Relaxed structures from a DFT study of Nb on Ir's site at the 1/2⟨110⟩ 60° dislocation in Ir (Fm-3m)

They can include metastable forms and reference structures, such as a clean host or a free molecule. Learned potentials proposed many of the starting structures, and made any amorphous part.

The defect in the dipole's cell (Ir629Nb), relaxed in PBEsol with the first 420 atoms held:
630
Lattice="41.2196 0 -0.6772 1.2199 26.5685 0.7014 0 0 8.1259" pbc="T T T"
Ir 24.336 1.26 -0.314
Ir 35.643 3.057 -0.193
Ir 30.854 3.17 -0.224
Ir 26.027 3.374 -0.24
Ir 32.51 5.323 -0.163
Ir 27.737 5.492 -0.171
Ir 22.82 5.698 -0.175
Ir 40.429 3.069 -0.131
Ir 37.247 5.254 -0.142
Ir 34.148 7.5 -0.118
Ir 38.822 7.468 -0.115
Ir 29.502 7.641 -0.119
Ir 24.94 7.872 -0.109
Ir 20.484 8.04 -0.073
Ir 26.536 10.019 -0.053
Ir 16.011 7.983 0.024
Ir 21.998 10.23 -0.01
Ir 23.564 12.403 0.025
Ir 17.475 10.246 0.074
Ir 19.005 12.484 0.07
Ir 15.953 14.682 0.139
Ir 20.551 14.695 0.09
Ir 22.118 16.889 0.12
Ir 12.946 10.178 0.213
Ir 14.444 12.432 0.158
Ir 11.351 14.57 0.23
Ir 23.715 19.074 0.159
Ir 11.497 7.925 0.259
Ir 9.859 12.287 0.304
Ir 23.893 25.694 0.313
Ir 8.376 9.992 0.387
Ir 5.27 12.09 0.448
Ir 6.76 14.384 0.36
Ir 2.274 7.549 0.544
Ir 6.922 7.704 0.468
Ir 3.773 9.811 0.503
Ir 2.463 0.949 0.604
Ir 3.997 3.19 0.607
Ir 0.762 5.301 0.563
Ir 5.506 5.436 0.586
Ir 7.292 1.122 0.678
Ir 8.803 3.365 0.669
Ir 10.305 5.602 0.677
Ir 12.145 1.304 0.775
Ir 17.028 1.386 0.948
Ir 13.699 3.519 0.879
Ir 21.9 1.357 1.022
Ir 18.641 3.585 1.041
Ir 26.766 1.15 1.052
Ir 33.252 3.097 1.143
Ir 28.447 3.265 1.122
Ir 23.597 3.489 1.104
Ir 15.245 5.711 1.092
Ir 38.034 3.048 1.187
Ir 34.88 5.274 1.2
Ir 39.614 5.263 1.228
Ir 30.131 5.398 1.186
Ir 25.317 5.599 1.183
Ir 20.22 5.746 1.175
Ir 36.484 7.469 1.239
Ir 41.159 7.496 1.235
Ir 31.819 7.558 1.235
Ir 27.206 7.746 1.238
Ir 18.258 8.008 1.315
Ir 22.705 7.995 1.259
Ir 24.265 10.141 1.319
Ir 19.733 10.259 1.379
Ir 25.842 12.299 1.363
Ir 21.284 12.469 1.398
Ir 22.851 14.649 1.43
Ir 5.482 23.209 1.39
Ir 6.988 25.452 1.382
Ir 13.752 7.978 1.495
Ir 15.216 10.219 1.49
Ir 16.726 12.467 1.462
Ir 13.652 14.636 1.533
Ir 18.251 14.704 1.465
Ir 15.171 16.891 1.512
Ir 19.802 16.921 1.481
Ir 12.038 19.034 1.535
Ir 16.707 19.131 1.51
Ir 21.382 19.122 1.511
Ir 8.789 21.141 1.481
Ir 13.537 21.285 1.504
Ir 18.272 21.353 1.531
Ir 10.291 23.387 1.456
Ir 15.081 23.522 1.514
Ir 11.82 25.629 1.454
Ir 12.154 12.372 1.579
Ir 9.054 14.484 1.645
Ir 10.546 16.768 1.584
Ir 7.398 18.868 1.626
Ir 23.007 21.306 1.554
Ir 24.653 23.467 1.613
Ir 19.867 23.557 1.579
Ir 16.652 25.742 1.564
Ir 21.483 25.749 1.647
Ir 9.222 7.81 1.74
Ir 10.664 10.097 1.656
Ir 7.565 12.187 1.735
Ir 5.95 16.577 1.71
Ir 26.309 25.604 1.682
Ir 6.079 9.893 1.807
Ir 4.466 14.286 1.794
Ir 0.049 0.886 1.904
Ir 1.602 3.119 1.934
Ir 3.131 5.362 1.928
Ir 4.603 7.618 1.871
Ir 1.461 9.747 1.895
Ir 2.972 12.011 1.86
Ir 4.875 1.031 1.997
Ir 6.399 3.274 1.99
Ir 7.892 5.521 1.958
Ir 9.719 1.218 2.072
Ir 11.224 3.461 2.081
Ir 14.583 1.353 2.225
Ir 19.468 1.397 2.347
Ir 16.165 3.555 2.34
Ir 12.782 5.647 2.277
Ir 24.336 1.26 2.395
Ir 21.138 3.581 2.435
Ir 35.643 3.057 2.515
Ir 30.854 3.17 2.485
Ir 26.027 3.374 2.469
Ir 32.51 5.323 2.546
Ir 27.737 5.492 2.538
Ir 17.706 5.741 2.507
Ir 22.82 5.698 2.534
Ir 40.429 3.069 2.577
Ir 37.247 5.254 2.567
Ir 34.148 7.5 2.59
Ir 38.822 7.468 2.594
Ir 29.502 7.641 2.589
Ir 24.94 7.872 2.6
Ir 20.484 8.04 2.636
Ir 16.011 7.983 2.732
Ir 26.536 10.019 2.656
Ir 21.998 10.23 2.698
Ir 23.564 12.403 2.733
Ir 4.559 25.355 2.693
Ir 17.475 10.246 2.783
Ir 19.005 12.484 2.778
Ir 15.953 14.682 2.848
Ir 20.551 14.695 2.799
Ir 17.486 16.921 2.847
Ir 22.118 16.889 2.828
Ir 6.395 21.055 2.807
Ir 11.166 21.22 2.848
Ir 7.888 23.301 2.78
Ir 12.688 23.464 2.837
Ir 9.407 25.544 2.772
Ir 12.946 10.178 2.922
Ir 14.444 12.432 2.867
Ir 11.351 14.57 2.938
Ir 12.857 16.839 2.896
Ir 9.711 18.96 2.923
Ir 14.371 19.093 2.871
Ir 19.045 19.142 2.863
Ir 23.715 19.074 2.867
Ir 15.905 21.333 2.87
Ir 20.639 21.343 2.898
Ir 17.475 23.554 2.904
Ir 14.233 25.7 2.857
Ir 11.497 7.925 2.968
Ir 9.859 12.287 3.013
Ir 8.244 16.68 2.993
Ir 22.258 23.529 2.953
Ir 23.893 25.694 3.022
Ir 19.07 25.762 2.969
Ir 8.376 9.992 3.096
Ir 6.76 14.384 3.069
Ir 5.106 18.754 3.079
Ir 6.922 7.704 3.177
Ir 3.773 9.811 3.212
Ir 5.27 12.09 3.156
Ir 2.463 0.949 3.312
Ir 3.997 3.19 3.316
Ir 0.762 5.301 3.272
Ir 5.506 5.436 3.295
Ir 2.274 7.549 3.253
Ir 7.292 1.122 3.386
Ir 8.803 3.365 3.377
Ir 10.305 5.602 3.386
Ir 12.145 1.304 3.484
Ir 13.699 3.519 3.587
Ir 17.028 1.386 3.657
Ir 21.9 1.357 3.731
Ir 18.641 3.585 3.749
Ir 26.766 1.15 3.761
Ir 28.447 3.265 3.831
Ir 23.597 3.489 3.813
Ir 15.245 5.711 3.801
Ir 38.034 3.048 3.895
Ir 33.252 3.097 3.852
Ir 34.88 5.274 3.908
Ir 39.614 5.263 3.937
Ir 30.131 5.398 3.894
Ir 25.317 5.599 3.892
Ir 20.22 5.746 3.883
Ir 36.484 7.469 3.947
Ir 41.159 7.496 3.944
Ir 31.819 7.558 3.943
Ir 27.206 7.746 3.947
Ir 18.258 8.008 4.023
Ir 22.705 7.995 3.968
Ir 24.265 10.141 4.028
Ir 19.733 10.259 4.088
Ir 25.842 12.299 4.071
Ir 21.284 12.469 4.106
Ir 22.851 14.649 4.139
Ir 5.482 23.209 4.098
Ir 6.988 25.452 4.091
Ir 13.752 7.978 4.203
Ir 15.216 10.219 4.199
Ir 16.726 12.467 4.17
Ir 13.652 14.636 4.241
Ir 18.251 14.704 4.174
Ir 15.171 16.891 4.221
Ir 19.802 16.921 4.19
Ir 12.038 19.034 4.244
Ir 16.707 19.132 4.218
Ir 21.382 19.122 4.219
Ir 8.789 21.141 4.19
Ir 13.537 21.285 4.213
Ir 18.272 21.353 4.239
Ir 10.291 23.387 4.164
Ir 15.081 23.522 4.222
Ir 11.82 25.629 4.163
Ir 12.154 12.372 4.288
Ir 10.546 16.768 4.292
Ir 7.398 18.868 4.335
Ir 23.007 21.306 4.263
Ir 24.653 23.467 4.322
Ir 19.867 23.557 4.287
Ir 16.652 25.742 4.273
Ir 9.222 7.81 4.449
Ir 10.664 10.097 4.365
Ir 7.565 12.187 4.444
Ir 9.054 14.484 4.353
Ir 5.95 16.577 4.419
Ir 26.309 25.604 4.39
Ir 21.483 25.749 4.355
Ir 6.079 9.893 4.516
Ir 4.466 14.286 4.503
Ir 0.049 0.886 4.613
Ir 1.602 3.119 4.642
Ir 3.131 5.362 4.637
Ir 4.603 7.618 4.579
Ir 1.461 9.747 4.604
Ir 2.972 12.011 4.569
Ir 4.875 1.031 4.705
Ir 6.399 3.274 4.699
Ir 7.892 5.521 4.667
Ir 9.719 1.218 4.78
Ir 11.224 3.461 4.79
Ir 14.583 1.353 4.933
Ir 16.165 3.555 5.048
Ir 12.782 5.647 4.985
Ir 24.336 1.26 5.103
Ir 19.468 1.397 5.056
Ir 21.138 3.581 5.144
Ir 35.643 3.057 5.224
Ir 30.854 3.17 5.194
Ir 26.027 3.374 5.178
Ir 27.737 5.492 5.246
Ir 17.706 5.741 5.216
Ir 22.82 5.698 5.243
Ir 40.429 3.069 5.286
Ir 32.51 5.323 5.254
Ir 37.247 5.254 5.275
Ir 34.148 7.5 5.299
Ir 38.822 7.468 5.302
Ir 29.502 7.641 5.298
Ir 24.94 7.872 5.308
Ir 20.484 8.04 5.344
Ir 16.011 7.983 5.441
Ir 26.536 10.019 5.365
Ir 21.998 10.23 5.407
Ir 23.564 12.403 5.442
Ir 4.559 25.355 5.402
Ir 17.475 10.246 5.492
Ir 19.005 12.484 5.487
Ir 20.551 14.695 5.508
Ir 22.118 16.889 5.537
Ir 6.395 21.055 5.516
Ir 7.888 23.301 5.489
Ir 12.688 23.464 5.546
Ir 9.407 25.544 5.481
Ir 12.946 10.178 5.63
Ir 14.444 12.432 5.576
Ir 11.351 14.57 5.647
Ir 15.953 14.682 5.556
Ir 12.857 16.839 5.605
Ir 17.486 16.921 5.556
Ir 9.711 18.96 5.631
Ir 14.371 19.093 5.58
Ir 19.045 19.142 5.572
Ir 23.715 19.074 5.576
Ir 11.166 21.22 5.557
Ir 15.905 21.333 5.579
Ir 20.639 21.343 5.607
Ir 17.475 23.554 5.613
Ir 14.233 25.7 5.565
Ir 11.497 7.925 5.676
Ir 9.859 12.287 5.722
Ir 8.244 16.68 5.702
Ir 22.258 23.529 5.662
Ir 23.893 25.694 5.73
Ir 19.07 25.762 5.678
Ir 8.376 9.992 5.804
Ir 6.76 14.384 5.778
Ir 5.106 18.754 5.788
Ir 6.922 7.704 5.885
Ir 3.773 9.811 5.921
Ir 5.27 12.09 5.865
Ir 2.463 0.949 6.021
Ir 3.997 3.19 6.024
Ir 0.762 5.301 5.981
Ir 5.506 5.436 6.003
Ir 2.274 7.549 5.961
Ir 7.292 1.122 6.095
Ir 8.803 3.365 6.086
Ir 10.305 5.602 6.094
Ir 12.145 1.304 6.192
Ir 13.699 3.519 6.296
Ir 17.028 1.386 6.366
Ir 21.9 1.357 6.439
Ir 26.766 1.15 6.47
Ir 28.447 3.265 6.539
Ir 23.597 3.489 6.521
Ir 18.641 3.585 6.458
Ir 15.245 5.711 6.509
Ir 38.034 3.048 6.604
Ir 33.252 3.097 6.561
Ir 34.88 5.274 6.617
Ir 39.614 5.263 6.645
Ir 30.131 5.398 6.603
Ir 25.317 5.599 6.6
Ir 20.22 5.746 6.592
Ir 36.484 7.469 6.656
Ir 41.159 7.496 6.652
Ir 31.819 7.558 6.652
Ir 27.206 7.746 6.655
Ir 18.258 8.008 6.732
Ir 22.705 7.995 6.677
Ir 24.265 10.141 6.737
Ir 19.733 10.259 6.796
Ir 25.842 12.299 6.78
Ir 21.284 12.469 6.815
Ir 22.851 14.649 6.848
Ir 5.482 23.209 6.807
Ir 6.988 25.452 6.799
Ir 13.752 7.978 6.912
Ir 15.216 10.219 6.908
Ir 16.726 12.467 6.879
Ir 18.251 14.704 6.882
Ir 15.171 16.891 6.929
Ir 19.802 16.921 6.899
Ir 16.707 19.132 6.927
Ir 21.382 19.122 6.928
Ir 8.789 21.141 6.899
Ir 13.537 21.285 6.922
Ir 18.272 21.353 6.948
Ir 10.291 23.387 6.873
Ir 15.081 23.522 6.931
Ir 11.82 25.629 6.871
Ir 12.154 12.372 6.997
Ir 13.652 14.636 6.95
Ir 10.546 16.768 7.001
Ir 7.398 18.868 7.043
Ir 12.038 19.034 6.952
Ir 23.007 21.306 6.971
Ir 24.653 23.467 7.03
Ir 19.867 23.557 6.996
Ir 16.652 25.742 6.982
Ir 10.664 10.097 7.074
Ir 9.054 14.484 7.062
Ir 5.95 16.577 7.128
Ir 26.309 25.604 7.099
Ir 21.483 25.749 7.064
Ir 9.222 7.81 7.158
Ir 6.079 9.893 7.224
Ir 7.565 12.187 7.153
Ir 4.466 14.286 7.211
Ir 0.049 0.886 7.322
Ir 3.131 5.362 7.346
Ir 4.603 7.618 7.288
Ir 1.461 9.747 7.313
Ir 2.972 12.011 7.277
Ir 4.875 1.031 7.414
Ir 1.602 3.119 7.351
Ir 6.399 3.274 7.407
Ir 7.892 5.521 7.376
Ir 9.719 1.218 7.489
Ir 11.224 3.461 7.498
Ir 14.583 1.353 7.642
Ir 12.782 5.647 7.694
Ir 19.468 1.397 7.765
Ir 16.165 3.555 7.757
Ir 21.138 3.581 7.852
Ir 17.706 5.741 7.925
Ir 4.559 25.355 8.11
Ir 6.395 21.055 8.225
Ir 7.888 23.301 8.198
Ir 9.407 25.544 8.19
Ir 12.857 16.839 8.313
Ir 17.486 16.921 8.265
Ir 9.711 18.96 8.34
Ir 14.371 19.093 8.289
Ir 19.045 19.142 8.28
Ir 11.166 21.22 8.266
Ir 15.905 21.333 8.287
Ir 20.639 21.343 8.316
Ir 12.688 23.464 8.254
Ir 17.475 23.554 8.321
Ir 14.233 25.7 8.274
Ir 8.244 16.68 8.411
Ir 22.258 23.529 8.371
Ir 19.07 25.762 8.387
Ir 5.106 18.754 8.497
Ir 34.022 0.875 -0.26
Ir 29.193 1.037 -0.292
Ir 38.857 0.861 -0.189
Ir 35.734 9.694 -0.084
Ir 40.365 9.704 -0.111
Ir 31.114 9.807 -0.073
Ir 37.29 11.905 -0.062
Ir 38.816 14.143 -0.053
Ir 40.331 16.385 -0.073
Ir 41.803 18.626 -0.055
Ir 32.694 11.979 -0.035
Ir 28.115 12.176 -0.008
Ir 34.263 14.165 0.002
Ir 29.699 14.339 0.034
Ir 35.806 16.383 0.041
Ir 25.142 14.568 0.064
Ir 31.27 16.49 0.081
Ir 26.72 16.736 0.108
Ir 32.823 18.607 0.116
Ir 37.298 18.588 0.093
Ir 28.325 18.897 0.161
Ir 35.337 20.924 0.165
Ir 30.196 21.037 0.214
Ir 25.384 21.24 0.206
Ir 40.252 20.883 0.267
Ir 31.917 23.136 0.295
Ir 27.06 23.377 0.269
Ir 28.737 25.493 0.339
Ir 3.662 16.477 0.445
Ir 36.893 23.054 0.355
Ir 38.486 25.233 0.431
Ir 33.603 25.278 0.37
Ir 2.17 14.211 0.516
Ir 41.789 23.076 0.47
Ir 0.669 11.953 0.553
Ir 31.61 0.941 1.075
Ir 36.438 0.853 1.122
Ir 33.421 9.737 1.276
Ir 38.05 9.682 1.259
Ir 28.819 9.905 1.289
Ir 34.991 11.933 1.309
Ir 39.588 11.919 1.265
Ir 30.4 12.07 1.333
Ir 36.54 14.137 1.332
Ir 41.099 14.163 1.255
Ir 38.068 16.369 1.339
Ir 3.974 20.984 1.346
Ir 2.137 25.279 1.273
Ir 31.97 14.209 1.374
Ir 27.426 14.461 1.405
Ir 33.544 16.397 1.414
Ir 39.542 18.63 1.398
Ir 29.003 16.622 1.45
Ir 24.424 16.827 1.469
Nb 35.031 18.701 1.481
Ir 30.601 18.771 1.506
Ir 26.03 19 1.514
Ir 32.748 20.906 1.562
Ir 37.781 20.867 1.587
Ir 27.776 21.149 1.565
Ir 29.479 23.265 1.632
Ir 39.336 23.049 1.743
Ir 34.382 23.051 1.66
Ir 36.043 25.229 1.748
Ir 31.166 25.377 1.705
Ir 40.919 25.246 1.849
Ir 1.381 16.41 1.885
Ir 2.836 18.653 1.852
Ir 34.023 0.876 2.449
Ir 29.193 1.037 2.416
Ir 1.482 20.936 2.43
Ir 38.856 0.86 2.521
Ir 35.734 9.695 2.622
Ir 40.365 9.704 2.598
Ir 31.114 9.806 2.636
Ir 37.29 11.905 2.642
Ir 40.331 16.383 2.635
Ir 41.803 18.624 2.647
Ir 32.693 11.976 2.678
Ir 28.115 12.175 2.701
Ir 38.816 14.142 2.657
Ir 34.263 14.166 2.71
Ir 29.7 14.34 2.745
Ir 35.805 16.381 2.728
Ir 3.049 23.115 2.667
Ir 25.142 14.569 2.772
Ir 31.271 16.49 2.788
Ir 26.72 16.736 2.815
Ir 37.299 18.583 2.798
Ir 32.819 18.61 2.869
Ir 28.326 18.896 2.863
Ir 30.199 21.038 2.916
Ir 25.384 21.24 2.915
Ir 35.321 20.921 2.971
Ir 40.253 20.884 2.983
Ir 31.917 23.141 2.991
Ir 27.06 23.377 2.978
Ir 28.736 25.494 3.047
Ir 36.886 23.048 3.055
Ir 38.487 25.232 3.141
Ir 33.605 25.28 3.07
Ir 2.17 14.211 3.224
Ir 3.662 16.477 3.154
Ir 41.79 23.074 3.18
Ir 0.669 11.953 3.261
Ir 31.61 0.942 3.783
Ir 36.436 0.851 3.831
Ir 33.421 9.735 3.984
Ir 38.049 9.687 3.97
Ir 28.818 9.902 3.998
Ir 34.99 11.923 4.016
Ir 39.589 11.916 3.972
Ir 30.399 12.067 4.043
Ir 36.543 14.118 4.048
Ir 41.1 14.162 3.962
Ir 2.136 25.279 3.982
Ir 31.981 14.231 4.081
Ir 27.425 14.46 4.114
Ir 33.548 16.403 4.121
Ir 38.068 16.364 4.053
Ir 39.554 18.625 4.112
Ir 3.977 20.984 4.055
Ir 29.001 16.621 4.159
Ir 24.423 16.827 4.177
Ir 35.06 18.58 4.167
Ir 30.577 18.777 4.229
Ir 26.03 18.999 4.223
Ir 32.683 20.932 4.271
Ir 37.794 20.867 4.294
Ir 27.779 21.15 4.271
Ir 29.481 23.268 4.34
Ir 34.344 23.071 4.38
Ir 31.168 25.377 4.411
Ir 39.328 23.051 4.453
Ir 36.038 25.226 4.457
Ir 1.382 16.409 4.594
Ir 2.836 18.653 4.562
Ir 40.917 25.244 4.558
Ir 29.193 1.035 5.125
Ir 1.495 20.938 5.139
Ir 34.022 0.878 5.157
Ir 38.852 0.857 5.229
Ir 35.734 9.691 5.332
Ir 40.366 9.704 5.306
Ir 31.114 9.806 5.344
Ir 40.334 16.377 5.343
Ir 37.289 11.909 5.352
Ir 32.692 11.98 5.385
Ir 28.116 12.178 5.41
Ir 38.822 14.136 5.364
Ir 34.261 14.159 5.421
Ir 35.811 16.362 5.45
Ir 41.798 18.628 5.361
Ir 3.053 23.117 5.375
Ir 29.704 14.343 5.453
Ir 25.142 14.569 5.481
Ir 31.276 16.502 5.497
Ir 26.718 16.737 5.525
Ir 37.285 18.602 5.515
Ir 32.841 18.642 5.554
Ir 28.325 18.896 5.575
Ir 35.231 20.874 5.626
Ir 30.195 21.046 5.628
Ir 25.389 21.241 5.623
Ir 40.252 20.891 5.688
Ir 31.905 23.148 5.705
Ir 27.061 23.378 5.687
Ir 36.841 23.028 5.764
Ir 38.471 25.221 5.849
Ir 33.6 25.282 5.783
Ir 28.735 25.495 5.756
Ir 2.17 14.211 5.933
Ir 3.662 16.476 5.862
Ir 41.796 23.075 5.889
Ir 0.669 11.954 5.97
Ir 31.61 0.941 6.492
Ir 36.435 0.851 6.539
Ir 33.421 9.735 6.693
Ir 38.049 9.687 6.675
Ir 28.818 9.903 6.706
Ir 34.99 11.922 6.726
Ir 39.589 11.916 6.683
Ir 36.544 14.116 6.742
Ir 41.1 14.162 6.674
Ir 2.138 25.28 6.69
Ir 30.399 12.067 6.75
Ir 31.981 14.234 6.794
Ir 27.425 14.46 6.821
Ir 33.548 16.407 6.834
Ir 38.07 16.365 6.753
Ir 39.557 18.621 6.796
Ir 3.973 20.984 6.762
Ir 29 16.62 6.867
Ir 24.423 16.827 6.886
Ir 35.057 18.585 6.906
Ir 30.579 18.774 6.914
Ir 26.03 18.999 6.93
Ir 32.67 20.927 6.984
Ir 37.8 20.868 7.008
Ir 27.778 21.15 6.982
Ir 29.48 23.268 7.05
Ir 34.333 23.073 7.076
Ir 31.169 25.376 7.124
Ir 39.339 23.052 7.159
Ir 36.035 25.223 7.165
Ir 1.382 16.41 7.303
Ir 2.837 18.652 7.266
Ir 40.92 25.246 7.266
Ir 1.494 20.937 7.851
Ir 3.053 23.117 8.085
